Relaxed structures: Im-3m Mo(110) on P42/mnm MgF2(100)

8 cells of Mo(110) on 4 of MgF2(100), with [1-11] along [01-1]; the film is strained by +1.3% and −2.3% in the plane and +0.4% along its normal. The learned potential PET-MAD placed the film on the substrate, for up to three pairs of terminations. DFT then relaxed up to 6 Å on each side of the interface, with the rest of the substrate held and the rest of the film rigid, and the same atoms of each slab alone.

The interface (F64Mg32Mo48), relaxed in r2SCAN+rVV10:
144
Lattice="3.0267 4.5863 0 -9.08 4.5863 0 0 0 44.8" pbc="T T F"
F -3.028 1.638 6.887
F -0.001 1.638 6.887
F -6.054 6.224 6.887
F -3.028 6.224 6.887
Mg -1.514 2.237 7.869
Mg -7.567 6.823 7.869
Mg -4.541 6.823 7.869
Mg -1.514 6.823 7.869
F -6.054 3.308 8.716
F -3.027 3.308 8.716
F 0 3.308 8.716
F -6.054 7.894 8.716
F -1.514 0.953 9.329
F -7.567 5.539 9.329
F -4.541 5.539 9.329
F -1.514 5.539 9.329
Mg -0.001 0.003 10.207
Mg -6.054 4.589 10.207
Mg -3.027 4.589 10.207
Mg -0.001 4.589 10.207
F -4.54 3.659 11.096
F -1.514 3.659 11.096
F 1.513 3.659 11.096
F -4.54 8.246 11.096
F 0 1.375 11.617
F -6.053 5.961 11.617
F -3.027 5.961 11.617
F 0 5.961 11.617
Mg -4.54 2.293 12.517
Mg -1.513 2.293 12.517
Mg 1.513 2.293 12.517
Mg -4.54 6.88 12.517
F -6.053 3.198 13.422
F -3.027 3.198 13.422
F 0 3.198 13.422
F -6.053 7.784 13.422
F -1.513 0.905 13.905
F -7.567 5.491 13.905
F -4.54 5.491 13.905
F -1.513 5.491 13.905
Mg 0 0 14.81
Mg -6.053 4.586 14.81
Mg -3.027 4.586 14.81
Mg 0 4.586 14.81
F -4.54 3.682 15.715
F -1.513 3.682 15.715
F 1.513 3.682 15.715
F -4.54 8.268 15.715
F 0 1.388 16.199
F -6.053 5.975 16.199
F -3.027 5.975 16.199
F 0 5.975 16.199
Mg -4.54 2.293 17.104
Mg -1.513 2.293 17.104
Mg 1.513 2.293 17.104
Mg -4.54 6.88 17.104
F -6.053 3.198 18.008
F -3.027 3.198 18.008
F 0 3.198 18.008
F -6.053 7.784 18.008
F -1.513 0.905 18.492
F -7.567 5.491 18.492
F -4.54 5.491 18.492
F -1.513 5.491 18.492
Mg 0 0 19.397
Mg -6.053 4.586 19.397
Mg -3.027 4.586 19.397
Mg 0 4.586 19.397
F -4.543 3.647 20.274
F -1.51 3.653 20.279
F 1.512 3.66 20.276
F -4.546 8.24 20.275
F -0.002 1.358 20.839
F -6.053 5.941 20.843
F -3.032 5.933 20.846
F -0.008 5.937 20.84
Mg -4.55 2.299 21.726
Mg -1.522 2.311 21.715
Mg 1.513 2.321 21.699
Mg -4.542 6.895 21.716
F -6.069 3.303 22.514
F -3.041 3.284 22.524
F -6.058 7.875 22.548
F 0.007 3.268 22.562
F -1.536 0.988 23.189
F -7.557 5.632 23.206
F -4.527 5.606 23.235
F -1.528 5.557 23.231
Mg 0.008 0.033 23.99
Mg -0.018 4.549 24.05
Mg -6.052 4.593 24.003
Mg -3.042 4.526 24.051
F -4.602 3.495 24.694
F -1.55 3.452 24.748
F -4.547 8.235 24.777
F 1.545 3.708 24.895
Mo -2.107 2.981 26.923
Mo -4.669 3.584 26.92
Mo -7.366 4.106 26.978
Mo 0.522 2.369 27.06
Mo 2.063 4.698 27.055
Mo -3.244 5.868 27.12
Mo -5.908 6.371 27.109
Mo -0.597 5.349 27.158
Mo -1.538 1.571 29.184
Mo -4.174 2.156 29.19
Mo -0.042 3.842 29.195
Mo -2.691 4.424 29.181
Mo -5.334 4.999 29.18
Mo -7.986 5.569 29.178
Mo -3.793 7.316 29.193
Mo -6.451 7.879 29.198
Mo 0.539 2.422 31.416
Mo -2.114 2.993 31.426
Mo -4.756 3.571 31.433
Mo -7.403 4.142 31.424
Mo 2.049 4.716 31.417
Mo -0.598 5.29 31.422
Mo -3.245 5.861 31.422
Mo -5.894 6.434 31.421
Mo -1.543 1.563 33.656
Mo -4.191 2.136 33.656
Mo -0.03 3.856 33.656
Mo -2.678 4.429 33.656
Mo -5.326 5.003 33.656
Mo -7.975 5.576 33.656
Mo -3.813 7.296 33.656
Mo -6.461 7.869 33.656
Mo 0.542 2.421 35.889
Mo -2.107 2.994 35.889
Mo -4.755 3.567 35.889
Mo -7.404 4.141 35.889
Mo 2.055 4.714 35.889
Mo -0.593 5.287 35.889
Mo -3.242 5.86 35.889
Mo -5.89 6.434 35.889
Mo -1.54 1.565 38.014
Mo -4.189 2.138 38.014
Mo -0.027 3.858 38.014
Mo -2.675 4.431 38.014
Mo -5.324 5.005 38.014
Mo -7.972 5.578 38.014
Mo -3.81 7.298 38.014
Mo -6.459 7.871 38.014

The strained slab of Im-3m Mo(110) alone (Mo48), relaxed in r2SCAN+rVV10:
48
Lattice="3.0267 4.5863 0 -9.08 4.5863 0 0 0 24" pbc="T T F"
Mo 0.496 2.467 6.518
Mo -2.153 3.039 6.517
Mo -4.8 3.615 6.518
Mo -7.45 4.186 6.518
Mo 2.009 4.76 6.517
Mo -0.638 5.334 6.518
Mo -3.288 5.905 6.518
Mo -5.935 6.481 6.517
Mo -1.585 1.607 8.64
Mo -4.233 2.18 8.64
Mo -0.072 3.9 8.64
Mo -2.72 4.474 8.64
Mo -5.369 5.047 8.64
Mo -8.017 5.62 8.64
Mo -3.855 7.34 8.64
Mo -6.503 7.913 8.64
Mo 0.495 2.467 10.88
Mo -2.154 3.04 10.88
Mo -4.802 3.613 10.88
Mo -7.45 4.187 10.88
Mo 2.008 4.76 10.88
Mo -0.64 5.333 10.88
Mo -3.288 5.907 10.88
Mo -5.936 6.48 10.88
Mo -1.585 1.607 13.11
Mo -4.234 2.18 13.11
Mo -0.072 3.9 13.11
Mo -2.72 4.473 13.11
Mo -5.369 5.047 13.11
Mo -8.017 5.62 13.11
Mo -3.855 7.34 13.11
Mo -6.504 7.913 13.11
Mo 0.499 2.465 15.343
Mo -2.149 3.038 15.343
Mo -4.798 3.611 15.343
Mo -7.446 4.185 15.343
Mo 2.012 4.758 15.343
Mo -0.636 5.331 15.343
Mo -3.284 5.905 15.343
Mo -5.933 6.478 15.343
Mo -1.583 1.609 17.469
Mo -4.231 2.183 17.469
Mo -0.069 3.902 17.469
Mo -2.718 4.476 17.469
Mo -5.366 5.049 17.469
Mo -8.014 5.622 17.469
Mo -3.853 7.342 17.469
Mo -6.501 7.915 17.469
